Relaxed surfaces of AuInTe2 (I-42d)

Miller indices refer to the conventional cell with roughly a = 6.4 Å, c = 12.8 Å. A slab's termination, or an adsorbate's site, needn't be the most stable one. Unless it was free, the lattice is the bulk crystal's, which may come from another functional.

A (101) slab (6 Au, 6 In and 12 Te atoms), relaxed in r2SCAN+rVV10 with the first 12 atoms held:
24
Lattice="6.4015 0 0 -3.2008 7.1538 0 0 0 30.8726" pbc="T T F"
In 0 1.429 11.464
Te 1.6 6.4 12.253
Au 3.201 4.29 12.895
Te 1.682 2.143 13.611
Au 0 7.15 14.326
Te -1.6 5.041 14.969
In 0 2.858 15.758
Te 4.719 0.711 16.473
In 3.201 5.718 17.189
Te 1.6 3.535 17.978
Au 3.201 1.425 18.62
Te -1.519 6.433 19.336
Te 1.222 5.054 7.485
Au 3.078 6.674 8.31
Au 2.931 3.772 9.004
Te 1.76 0.997 9.294
In 0.094 5.837 9.921
Te -1.58 3.684 10.8
Au 0.505 4.414 20.274
Te 4.902 2.42 20.512
In -0.039 0.14 21.446
In 2.572 2.984 21.93
Te 1.395 5.425 22.561
Te 1.653 0.942 23.469

A (101) slab (12 Au, 12 In and 24 Te atoms), relaxed in r2SCAN+rVV10 with the first 26 atoms held:
48
Lattice="7.8372 0 0 -2.6084 11.6866 0 0 0 31.5151" pbc="T T F"
In 3.919 5.26 11.464
In -1.304 11.103 11.464
Te -0.035 1.769 12.253
Te 2.58 7.612 12.253
Au 5.223 1.17 12.895
Au 0 7.013 12.895
Te 3.884 3.433 13.611
Te -1.339 9.276 13.611
Au 1.304 2.923 14.326
Au 3.919 8.766 14.326
Te 0.032 5.246 14.969
Te 2.646 11.089 14.969
In 5.223 4.676 15.758
In 0 10.52 15.758
Te 1.336 1.245 16.473
Te 3.95 7.088 16.473
In 6.527 0.586 17.189
In 1.304 6.43 17.189
Te 5.188 2.939 17.978
Te -0.035 8.782 17.978
Au 2.608 2.339 18.62
Au 5.223 8.183 18.62
Te 1.269 4.602 19.336
Te 3.884 10.446 19.336
Au 6.527 4.093 20.051
Au 1.304 9.936 20.051
Te 1.567 8.301 7.598
Te 6.54 2.495 7.683
Au 7.411 0.195 8.413
Au -0.338 7.466 9.083
Au 4.34 2.218 9.172
Te 2.65 4.276 9.17
Te 5.413 9.571 9.391
In 0.094 3.373 9.911
In 2.611 9.291 9.918
Te 3.968 0.061 10.747
Te -1.222 5.75 10.847
Te 2.601 0.524 20.646
Te 5.241 6.439 20.678
In 7.747 0.055 21.528
In 2.593 5.91 21.466
Te 0.984 8.126 22.078
In 3.996 2.376 22.16
Te 6.726 2.556 22.333
Au 3.066 9.192 23.14
In 6.164 7.345 23.356
Te 2.546 4.154 23.606
Te 5.327 10.179 23.85

A (110) slab (6 Au, 6 In and 12 Te atoms), relaxed in r2SCAN+rVV10 with the first 8 atoms held:
24
Lattice="7.8372 0 0 -2.6084 7.3904 0 0 0 25.772" pbc="T T F"
Te 3.887 2.724 11.697
Au 3.919 0 11.754
In -1.304 3.695 11.754
Te -1.269 6.514 11.812
Au 0 0 14.018
In 2.614 3.695 14.018
Te 2.649 6.514 13.96
Te -0.032 2.724 14.075
Te 4.026 2.947 6.791
Te -1.32 6.591 7.213
Au 6.199 3.985 7.889
In 3.582 0.565 8.095
Au 2.909 3.205 9.197
Te 0.124 2.79 9.514
In 5.127 7.351 9.515
Te 2.568 6.219 9.571
Te -1.351 6.219 16.201
Te 4.043 2.79 16.258
In 1.209 7.351 16.257
Au -1.01 3.205 16.575
In 7.5 0.565 17.677
Au 2.281 3.985 17.883
Te 2.598 6.591 18.559
Te 0.108 2.947 18.981

A (102) slab (10 Au, 10 In and 20 Te atoms), relaxed in r2SCAN+rVV10 with the first 8 atoms held:
40
Lattice="6.4015 0 0 0 18.101 0 0 0 23.5061" pbc="T T F"
Te 1.6 0.057 11.695
Au 3.201 2.261 11.753
Te 1.682 4.524 11.753
Au 3.201 6.787 11.753
Te 1.6 8.991 11.811
In 3.201 11.312 11.753
Te 1.519 13.574 11.753
In 3.201 15.837 11.753
Te 1.451 13.253 6.844
Te 1.536 17.85 6.788
Te 1.45 9.002 7.127
Te 1.4 4.238 7.201
Au 2.354 6.621 7.8
Au 2.776 11.164 7.956
In 2.528 15.48 7.962
In 2.551 1.931 8.281
Au 0.516 0.089 9.247
Au 0.419 13.852 9.249
Te 4.601 6.858 9.411
In 6.344 9.119 9.427
In 6.295 4.66 9.537
Te 4.898 11.547 9.516
Te 4.853 15.907 9.454
Te 4.95 2.112 9.65
Te 4.95 6.936 13.856
In 6.295 4.388 13.969
Te 4.898 15.602 13.99
Te 4.601 2.19 14.095
Te 4.853 11.241 14.052
In 6.344 18.03 14.079
Au 0.516 8.959 14.259
Au 0.419 13.297 14.257
In 2.551 7.117 15.226
In 2.528 11.669 15.544
Au 2.776 15.985 15.55
Au 2.354 2.426 15.706
Te 1.4 4.809 16.305
Te 1.45 0.046 16.379
Te 1.536 9.299 16.718
Te 1.451 13.896 16.662
